Relaxed point defects in Y7Co6Al5 (Pmc21)

Each is one defect in a periodic cell, named by the atoms that it adds and removes. Nearby atoms may have rearranged, and its site needn't be the most stable one. Unless it was free, the lattice is the bulk crystal's, which may come from another functional.

One Y vacancy (Al20Co24Y27, net moment 1.1 μB), relaxed in r2SCAN:
71
Lattice="-4.5902 0 7.4622 0 0 14.9243 0 20.2075 29.8486" pbc="T T T"
Co -0.003 1.404 6.499
Y -4.042 0.982 9.049
Y -0.549 0.982 9.049
Al -2.296 4.075 9.951
Co -0.016 5.498 10.162
Co -2.296 1.841 11.228
Co -2.296 4.65 12.429
Al -0.009 5.966 12.644
Al -2.296 2.388 13.617
Y -2.296 6.426 14.737
Y -4.512 3.95 15.129
Y -0.08 3.95 15.129
Co -2.296 2.2 16.147
Al -0.008 7.656 16.381
Al -2.296 4.333 17.374
Y -2.296 0.298 18.342
Y -2.296 7.164 18.472
Y -4.498 3.109 19.178
Y -0.094 3.109 19.178
Co -2.296 4.705 19.938
Al -0.003 12.499 20.057
Al -2.296 9.208 21.054
Al -2.296 2.373 21.284
Co -4.589 1.404 21.423
Co -4.584 8.034 21.393
Co -0.008 8.034 21.393
Y -2.296 6.381 22.24
Y -0.016 10.504 22.683
Co -2.296 8.842 23.525
Al -2.296 10.944 24.764
Co -4.576 5.498 25.086
Co -0.004 12.162 25.058
Y -2.296 7.092 25.884
Y -2.296 13.755 25.875
Y -0.041 16.31 26.273
Y -4.579 9.652 26.418
Y -0.012 9.652 26.418
Co -2.296 11.307 27.224
Al -4.582 5.966 27.568
Al -2.296 15.658 28.436
Al -2.296 9.232 28.518
Co -0.008 14.615 28.737
Y -2.296 12.915 29.649
Y -0.061 17.123 29.963
Co -2.296 15.415 30.908
Co -2.296 8.867 30.986
Al -4.582 14.273 31.215
Al -0.009 14.273 31.215
Al -4.583 7.656 31.306
Al -2.296 17.523 32.117
Co -0.152 18.673 32.229
Al -2.296 10.948 32.25
Y -2.296 13.802 33.337
Co -2.296 17.941 34.493
Co -2.296 11.313 34.705
Al -4.589 12.499 34.981
Al -2.296 15.883 35.866
Y -2.296 19.509 36.631
Y -2.296 13.038 37.067
Y -4.576 10.504 37.607
Co -2.296 15.621 38.404
Al -2.296 18.063 39.566
Co -4.588 12.162 39.982
Y -4.55 16.31 41.198
Y -4.016 19.684 42.01
Y -0.576 19.684 42.01
Co -2.296 17.681 42.096
Co -4.584 14.615 43.661
Y -4.531 17.123 44.887
Y -2.296 19.85 44.914
Co -4.44 18.673 47.153
